Relaxed surfaces of Ba5Al6O14 (Cmc21)

Miller indices refer to the conventional cell with roughly a = 11.9 Å, b = 11.4 Å, c = 11.2 Å. A slab's termination, or an adsorbate's site, needn't be the most stable one. Unless it was free, the lattice is the bulk crystal's, which may come from another functional.

A (111) slab (24 Al, 20 Ba and 56 O atoms), relaxed in r2SCAN with the first 40 atoms held:
100
Lattice="8.2127 0 0 0.2788 14.0177 0 0 0 29.3101" pbc="T T F"
O 5.46 7.993 12.247
O 2.154 0.111 12.33
Al 1.011 13.026 12.427
O 6.401 11.119 12.541
Ba 6.08 1.826 12.673
O 5.121 13.555 12.667
Al 1.316 6.009 12.841
Ba 7.848 9.065 12.904
O 1.662 11.441 12.912
Ba 1.168 2.488 13.12
Al 6.339 12.546 13.494
O 7.855 13.524 13.492
Al 6.644 5.147 13.631
O 3.749 2.957 13.742
O 8.013 6.314 13.77
O 2.535 5.54 14.058
O 7.303 3.596 14.216
Ba 3.911 7.746 14.181
O 3.738 10.361 14.554
Ba 3.465 0.346 14.722
O 5.222 5.401 14.709
Al 2.101 11.119 14.656
Al 3.734 4.387 14.756
O 0.972 9.893 15.208
O 5.714 12.313 15.169
O 6.395 9.472 15.638
O 2.195 12.606 15.564
Al 5.097 10.69 15.661
O 0.982 2.272 15.902
Al 7.607 3.178 15.948
Ba 1.296 6.266 16.23
O 6.405 1.996 16.438
O 3.052 4.173 16.409
Ba 8.02 13.567 16.375
Al 7.982 9.799 16.483
Ba 6.209 6.898 16.717
O 7.745 4.638 16.891
O 3.628 7.636 16.967
O 3.638 1.522 17.087
Al 2.279 2.676 17.052
O 4.006 1.589 7.799
Ba 4.024 4.334 7.793
O 1.303 0.528 8.881
Al 2.638 1.601 8.926
Al 5.243 1.542 9.065
O 2.265 3.313 9.073
O 6.507 0.354 9.186
Ba 1.898 11.284 9.197
O 5.607 3.247 9.293
O 1.303 7.012 9.267
Al 8.096 7.947 9.49
O 7.974 9.642 9.557
Ba 8.036 4.313 9.783
O 6.8 6.897 9.846
Al 8.121 0.531 9.94
O 3.004 9.198 9.949
Ba 6.439 11.768 9.958
O 3.998 6.391 10.28
Al 2.624 7.544 10.339
O 3.907 1.21 10.369
O 3.907 12.335 10.378
O 0.368 12.957 10.776
O 7.99 1.877 11.048
Al 5.571 6.698 11.087
Ba 3.672 4.017 11.252
Al 3.863 13.754 11.365
O 1.207 4.644 11.807
O 6.016 5.16 11.974
Ba 3.993 10.281 11.971
O 1.927 7.485 12.056
O 4.379 10.486 17.316
O 8.215 8.289 17.398
O 7.861 11.171 17.566
Ba 3.658 12.987 17.655
Al 5.23 1.941 17.805
Al 3.695 8.994 18.068
O 1.542 13.983 18.514
O 1.761 2.94 18.701
Ba 3.581 5.517 18.767
O 5.498 0.48 18.932
O 5.22 3.311 18.898
O 1.232 6.394 19.048
Al 0.813 8.098 18.993
O 2.198 9.208 18.99
O 4.998 8.466 19.215
Ba 7.789 4.277 19.405
Al 1.43 1.377 19.536
Ba 6.154 10.973 19.483
Ba 1.446 11.686 19.878
Al 6.219 7.615 20.058
O 7.692 8.49 20.15
O 4.039 12.484 20.158
Al 6.838 0.409 20.342
O 8.052 1.669 20.286
O 5.865 5.976 20.271
Al 4.238 0.092 20.435
O 2.906 1.227 20.544
O 7.575 12.782 20.514
Ba 4.572 3.07 21.229
O 5.485 0.803 21.466

A (110) slab (24 Al, 20 Ba and 56 O atoms), relaxed in r2SCAN:
100
Lattice="8.2127 0 0 0 11.3634 0 0 0 32.3608" pbc="T T F"
Ba 1.873 5.126 7.714
O 3.905 6.852 7.933
Ba 6.506 6.059 8.111
O 0.444 7.117 8.165
Al 3.647 8.456 8.406
O 2.195 9.35 8.457
O 7.929 3.973 8.751
O 4.907 9.316 9.185
Al 0.875 8.408 9.276
O 2.98 4.058 9.571
Al 8.034 2.701 9.86
O 7.819 9.462 9.91
Ba 3.209 11.287 9.926
O 1.303 1.914 10.292
O 6.288 7.135 10.359
Al 6.215 8.895 10.351
Ba 3.987 6.081 10.596
O 1.775 7.651 10.645
O 6.742 2.131 10.803
Al 2.542 3.061 10.916
O 3.938 2.111 11.494
O 5.731 9.625 11.929
Al 5.562 2.753 11.954
O 2.277 10.193 11.969
O 5.523 4.488 12.108
Ba 7.828 5.928 12.054
Ba 7.979 11.283 12.114
Al 2.173 8.458 12.194
O 1.842 4.025 12.265
O 3.748 7.718 12.645
O 0.983 7.841 13.35
Al 5.123 8.64 13.277
Ba 3.614 0.466 13.513
O 5.966 1.978 13.543
O 1.22 1.478 13.62
Al 1.257 3.195 13.742
Ba 3.908 5.395 13.85
O 6.437 7.623 13.958
O 7.972 4.02 14.309
Al 7.993 8.435 14.479
O 7.832 10.165 14.546
O 4.357 9.481 14.678
Al 6.614 2.982 14.868
O 2.495 3.524 14.989
O 5.192 3.803 15.607
Ba 1.168 0.514 15.959
Ba 6.058 11.101 16.018
O 3.642 6.923 16.138
O 0.089 7.75 16.114
Al 3.674 8.675 16.139
O 3.734 1.241 16.223
O 7.287 2.068 16.246
Al 3.703 2.994 16.222
Ba 1.319 5.42 16.343
Ba 6.208 6.196 16.402
O 2.184 9.484 16.754
O 4.881 9.206 17.371
Al 0.763 8.663 17.493
O 3.019 3.8 17.683
O 7.757 4.483 17.815
Al 7.596 2.754 17.882
O 7.617 9.702 18.052
O 0.94 1.941 18.403
Ba 3.468 11.077 18.511
Al 6.119 8.877 18.619
O 6.156 7.16 18.741
Ba 3.762 6.147 18.848
O 1.41 7.659 18.817
O 6.393 2.16 19.011
Al 2.253 2.958 19.084
O 3.628 2.037 19.715
O 5.534 9.707 20.096
Al 5.203 2.776 20.167
Ba 7.61 5.601 20.247
Ba 7.761 0.247 20.306
O 1.853 10.17 20.253
O 1.646 3.944 20.431
O 5.1 4.512 20.392
Al 1.815 8.435 20.407
O 3.438 7.792 20.867
Al 4.834 8.743 21.445
O 0.634 7.812 21.558
O 5.602 1.969 21.716
Ba 3.389 0.399 21.765
O 1.088 1.453 22.001
Al 1.161 3.213 22.01
O 6.073 7.596 22.069
Ba 4.167 5.605 22.434
O 7.77 3.78 22.451
Al 7.555 8.382 22.501
O 4.397 9.739 22.79
Al 6.501 2.726 23.085
O 2.469 3.634 23.176
O 7.66 9.654 23.61
O 5.181 3.669 23.904
Al 3.729 2.774 23.955
O 6.933 1.435 24.196
Ba 0.87 0.377 24.25
O 3.471 1.17 24.428
Ba 5.503 10.808 24.647

A (001) slab (24 Al, 20 Ba and 56 O atoms), relaxed in r2SCAN with the first 36 atoms held:
100
Lattice="8.2127 0 0 0.5576 16.4159 0 0 0 27.1634" pbc="T T F"
O 2.712 3.519 11.668
O 4.882 5.617 11.668
O 2.991 11.727 11.668
O 5.161 13.825 11.668
O 5.993 0.155 11.859
O 8.134 2.223 11.859
O 6.272 8.363 11.859
O 8.412 10.431 11.859
O 2.474 0.006 12.327
O 8.401 5.735 12.327
O 2.753 8.214 12.327
O 8.68 13.943 12.327
Ba 4.023 1.718 13.26
Ba 6.638 4.246 13.26
Ba 4.302 9.926 13.26
Ba 6.916 12.454 13.26
Ba 0.365 8.119 13.582
Ba 0.644 16.327 13.582
Ba 1.725 4.271 14.058
Ba 4.165 6.629 14.058
Ba 2.004 12.478 14.058
Ba 4.444 14.837 14.058
O 4.306 4.041 14.802
O 4.585 12.249 14.802
O 1.812 6.622 15.034
O 2.091 14.83 15.034
O 1.539 1.889 15.512
O 6.551 6.734 15.512
O 1.818 10.097 15.512
O 6.83 14.942 15.512
O 4.195 0.489 15.598
O 6.962 1.294 15.602
O 7.86 4.032 15.598
O 4.474 8.697 15.598
O 7.241 9.502 15.602
O 8.139 12.24 15.598
Ba 4.068 1.576 8.496
Ba 6.738 3.974 8.504
Ba 8.442 8.2 8.462
Ba 6.985 12.584 8.498
Ba 4.383 9.935 8.572
O 4.358 4.03 9.154
O 4.604 12.237 9.161
O 6.526 1.705 9.28
O 6.914 9.831 9.293
O 7.045 6.426 9.825
O 2.116 9.606 9.832
O 2.003 1.465 9.9
O 0.569 4.156 9.914
O 4.327 7.814 9.907
O 0.806 12.357 9.898
O 7.23 14.482 9.921
O 4.589 15.985 9.914
O 1.54 6.906 10.002
O 1.862 15.06 10.002
Al 0.367 5.751 10.629
Al 2.718 8.035 10.632
Al 0.646 14.041 10.6
Al 2.935 16.249 10.589
Al 1.293 2.786 10.803
Al 5.64 7.014 10.806
Al 1.54 11.048 10.804
Al 5.905 15.249 10.806
Al 4.217 4.117 10.881
Al 4.473 12.389 10.892
Al 6.615 1.64 11.017
Al 6.879 9.884 11.071
O 5.661 11.107 11.414
O 5.42 2.908 11.475
Al 5.835 0.125 16.198
Al 8.165 2.392 16.199
Al 6.13 8.337 16.26
Al 8.445 10.564 16.255
Al 2.845 1.238 16.54
Al 3.129 9.404 16.542
Al 7.456 13.595 16.535
Al 4.285 4.087 16.59
Al 7.17 5.421 16.554
Al 4.555 12.245 16.575
Al 2.141 14.733 16.734
Al 1.849 6.62 16.765
O 3.076 5.331 17.133
O 3.334 13.498 17.162
O 3.506 2.654 17.373
O 5.74 4.751 17.37
O 3.809 10.842 17.356
O 5.981 13.019 17.355
O 0.394 5.893 17.507
O 2.56 8.046 17.53
O 0.611 14.268 17.546
O 2.752 16.244 17.54
O 0.163 2.315 17.943
O 6.409 16.346 17.949
O 6.039 8.132 17.96
O 0.404 10.74 17.959
Ba 1.634 4.026 18.697
Ba 4.817 14.812 18.703
Ba 4.582 6.76 18.801
Ba 1.991 11.881 18.846
Ba 8.064 0.163 18.851

A (101) slab (36 Al, 30 Ba and 84 O atoms), relaxed in r2SCAN with the first 50 atoms held:
150
Lattice="11.4157 0 0 0 16.3891 0 0 0 27.6003" pbc="T T F"
Al 9.669 2.404 11.994
Al 7.454 10.599 11.994
O 5.795 0.216 12.059
O 11.329 8.41 12.059
O 2.206 0.377 12.226
Ba 9.855 6.031 12.208
O 3.502 8.571 12.226
Ba 7.268 14.226 12.208
O 9.616 0.771 12.635
O 7.507 8.965 12.635
Ba 1.872 6.672 12.699
Ba 3.836 14.867 12.699
O 6.353 3.07 12.849
O 10.77 11.265 12.849
O 1.654 3.187 13
O 4.054 11.382 13
O 9.7 3.725 13.133
O 7.423 11.919 13.133
Al 5.774 1.432 13.322
Al 11.349 9.626 13.322
Al 2.294 1.566 13.462
Al 3.413 9.76 13.462
O 4.048 1.797 13.702
O 1.66 9.991 13.702
Ba 4.147 4.396 13.781
Ba 1.561 12.591 13.781
Al 9.669 0.067 14.243
O 5.997 7.159 14.248
Al 7.454 8.262 14.243
O 11.127 15.354 14.248
Ba 7.579 4.862 14.44
O 8.852 7.126 14.399
Ba 9.544 13.056 14.44
O 8.272 15.321 14.399
O 6.353 0.895 14.941
O 10.77 9.09 14.941
O 0.289 6.391 14.987
O 3.144 6.544 14.96
O 5.419 14.586 14.987
O 2.564 14.738 14.96
O 1.654 1.042 15.064
O 4.054 9.237 15.064
Ba 11.292 3.309 15.274
Al 4.595 7.529 15.281
Ba 5.832 11.504 15.274
Al 1.113 15.724 15.281
Al 10.302 7.41 15.396
Al 6.821 15.604 15.396
O 9.7 1.155 15.606
O 7.423 9.349 15.606
Ba 2.199 2.897 7.786
Ba 3.509 11.092 7.786
O 0.34 4.258 8.187
O 5.367 12.453 8.187
O 7.862 4.517 8.346
O 9.262 12.711 8.346
Ba 9.598 3.002 8.533
Ba 7.526 11.196 8.533
O 2.191 0.232 8.567
O 3.54 5.279 8.633
Al 2.861 6.86 8.633
O 3.517 8.427 8.567
O 2.168 13.474 8.633
Al 2.847 15.055 8.633
O 1.166 6.982 9.005
O 4.542 15.176 9.005
O 7.72 7.553 9.35
O 9.403 15.748 9.35
Al 0.191 5.54 9.358
Al 8.089 5.831 9.417
Al 5.517 13.735 9.358
Al 9.035 14.026 9.417
O 9.914 5.981 9.592
O 7.209 14.175 9.592
Ba 7.29 0.424 9.706
Ba 9.834 8.619 9.706
O 5.35 3.358 10.23
Al 3.946 4.46 10.185
O 0.357 11.552 10.23
Al 1.762 12.655 10.185
O 2.562 3.267 10.279
O 3.146 11.462 10.279
Ba 3.895 1.115 10.481
Ba 1.813 9.31 10.481
O 8.265 2.566 10.837
O 8.858 10.761 10.837
O 11.117 2.415 10.92
O 6.007 10.61 10.92
O 0.633 5.085 11.02
O 5.075 13.28 11.02
O 7.451 5.304 11.092
Ba 5.71 7.676 11.118
O 9.673 13.499 11.092
Ba 11.413 15.87 11.118
Al 6.853 3.624 11.174
Al 10.271 11.819 11.174
Al 1.095 3.415 11.32
Al 4.613 11.609 11.32
O 3.955 5.596 11.481
O 1.753 13.791 11.481
O 5.625 4.187 16.105
Al 1.753 6.252 16.054
O 0.083 12.382 16.105
Al 3.955 14.446 16.054
Ba 3.878 1.584 16.397
Ba 1.83 9.779 16.397
O 1.914 4.609 16.637
O 3.794 12.804 16.637
O 9.263 4.304 16.764
O 7.86 12.499 16.764
Ba 7.42 2.244 16.958
O 4.843 7.027 16.97
Ba 9.703 10.439 16.958
O 0.865 15.221 16.97
O 9.796 7.316 17.083
O 7.328 15.511 17.083
Al 5.677 5.468 17.29
O 1.692 7.468 17.314
Al 0.031 13.663 17.29
O 4.016 15.662 17.314
Al 8.936 5.846 17.581
O 7.256 6.132 17.554
Al 8.187 14.041 17.581
O 9.867 14.327 17.554
Ba 10.399 0.514 17.926
Ba 6.725 8.709 17.926
O 0.124 3.12 18.149
O 5.584 11.315 18.149
Al 1.61 4.048 18.312
Al 4.098 12.242 18.312
Al 9.925 3.705 18.47
Al 7.198 11.899 18.47
O 5.487 1.858 18.736
O 2.894 2.881 18.687
O 0.221 10.053 18.736
O 2.814 11.075 18.687
O 4.989 4.89 18.838
O 0.719 13.085 18.838
O 8.995 2.324 18.874
O 8.128 10.519 18.874
Al 4.537 3.237 18.952
Al 1.171 11.432 18.952
O 9.699 5.347 19.09
O 7.425 13.542 19.09
Ba 3.392 6.921 19.15
Ba 11.305 7.345 19.23
Ba 2.316 15.116 19.15
Ba 5.819 15.539 19.23
O 1.614 5.405 19.423
O 4.094 13.599 19.423
